Relaxed structures: Cr2Te2BrI

In Cr2Te2BrI, the spins of the Cr atoms were started parallel, alternating in sign from one plane of Cr to the next, or absent. Indices refer to the conventional cell of the ordered crystal (Pmm2). The atoms, the lattice and the sizes of the moments relaxed in each state.

Cr2Te2BrI (Pmm2), spins ferromagnetic, relaxed in rev-vdW-DF2 (VASP):
{"group": "Pmm2", "cell": {"a": 3.814, "b": 5.442, "c": 8.044}, "sites": [["Br", "1c", 0.5, 0, 0.7745], ["Cr", "1a", 0, 0, 0.9846], ["Cr", "1d", 0.5, 0.5, 0.2796], ["I", "1b", 0, 0.5, 0.5169], ["Te", "1b", 0, 0.5, 0.0408], ["Te", "1c", 0.5, 0, 0.2245]]}

Cr2Te2BrI (Pmm2), spins ferromagnetic, relaxed in r2SCAN+rVV10 (VASP):
{"group": "Pmm2", "cell": {"a": 3.834, "b": 5.477, "c": 8.092}, "sites": [["Br", "1c", 0.5, 0, 0.7775], ["Cr", "1a", 0, 0, 0.9862], ["Cr", "1d", 0.5, 0.5, 0.2777], ["I", "1b", 0, 0.5, 0.5145], ["Te", "1b", 0, 0.5, 0.0396], ["Te", "1c", 0.5, 0, 0.2255]]}

Cr2Te2BrI (Pmm2), spins alternating (010) planes, relaxed in rev-vdW-DF2 (VASP):
{"group": "Pmm2", "cell": {"a": 3.797, "b": 5.458, "c": 8.097}, "sites": [["Br", "1c", 0.5, 0, 0.2259], ["Cr", "1a", 0, 0, 0.0179], ["Cr", "1d", 0.5, 0.5, 0.7178], ["I", "1b", 0, 0.5, 0.4824], ["Te", "1b", 0, 0.5, 0.957], ["Te", "1c", 0.5, 0, 0.7781]]}

Cr2Te2BrI (Pmm2), spins alternating (010) planes, relaxed in r2SCAN+rVV10 (VASP):
{"group": "Pmm2", "cell": {"a": 3.818, "b": 5.497, "c": 8.147}, "sites": [["Br", "1c", 0.5, 0, 0.2233], ["Cr", "1a", 0, 0, 0.0164], ["Cr", "1d", 0.5, 0.5, 0.7195], ["I", "1b", 0, 0.5, 0.4847], ["Te", "1b", 0, 0.5, 0.9573], ["Te", "1c", 0.5, 0, 0.7779]]}

Cr2Te2BrI (started in Pmm2), spins alternating (110) planes, relaxed in rev-vdW-DF2 (VASP):
{"group": "P2", "cell": {"a": 3.773, "b": 8.105, "c": 5.448, "beta": 90.54}, "sites": [["Br", "1c", 0.5, 0.224, 0], ["Cr", "1a", 0, 0.0143, 0], ["Cr", "1d", 0.5, 0.7215, 0.5], ["I", "1b", 0, 0.4842, 0.5], ["Te", "1b", 0, 0.9624, 0.5], ["Te", "1c", 0.5, 0.7726, 0]]}

Cr2Te2BrI (started in Pmm2), spins alternating (110) planes, relaxed in r2SCAN+rVV10 (VASP):
{"group": "P2", "cell": {"a": 3.805, "b": 8.136, "c": 5.493, "beta": 90.53}, "sites": [["Br", "1c", 0.5, 0.2212, 0], ["Cr", "1a", 0, 0.0127, 0], ["Cr", "1d", 0.5, 0.7234, 0.5], ["I", "1b", 0, 0.4865, 0.5], ["Te", "1b", 0, 0.9631, 0.5], ["Te", "1c", 0.5, 0.7722, 0]]}

Cr2Te2BrI (Pmm2), no spin, relaxed in rev-vdW-DF2 (VASP):
{"group": "Pmm2", "cell": {"a": 3.48, "b": 5.137, "c": 8.611}, "sites": [["Br", "1c", 0.5, 0, 0.7749], ["Cr", "1a", 0, 0, 0.973], ["Cr", "1d", 0.5, 0.5, 0.2933], ["I", "1b", 0, 0.5, 0.5143], ["Te", "1b", 0, 0.5, 0.0511], ["Te", "1c", 0.5, 0, 0.2143]]}

Cr2Te2BrI (Pmm2), no spin, relaxed in r2SCAN+rVV10 (VASP):
{"group": "Pmm2", "cell": {"a": 3.499, "b": 5.089, "c": 8.748}, "sites": [["Br", "1c", 0.5, 0, 0.7787], ["Cr", "1a", 0, 0, 0.9727], ["Cr", "1d", 0.5, 0.5, 0.2935], ["I", "1b", 0, 0.5, 0.5099], ["Te", "1b", 0, 0.5, 0.057], ["Te", "1c", 0.5, 0, 0.2091]]}
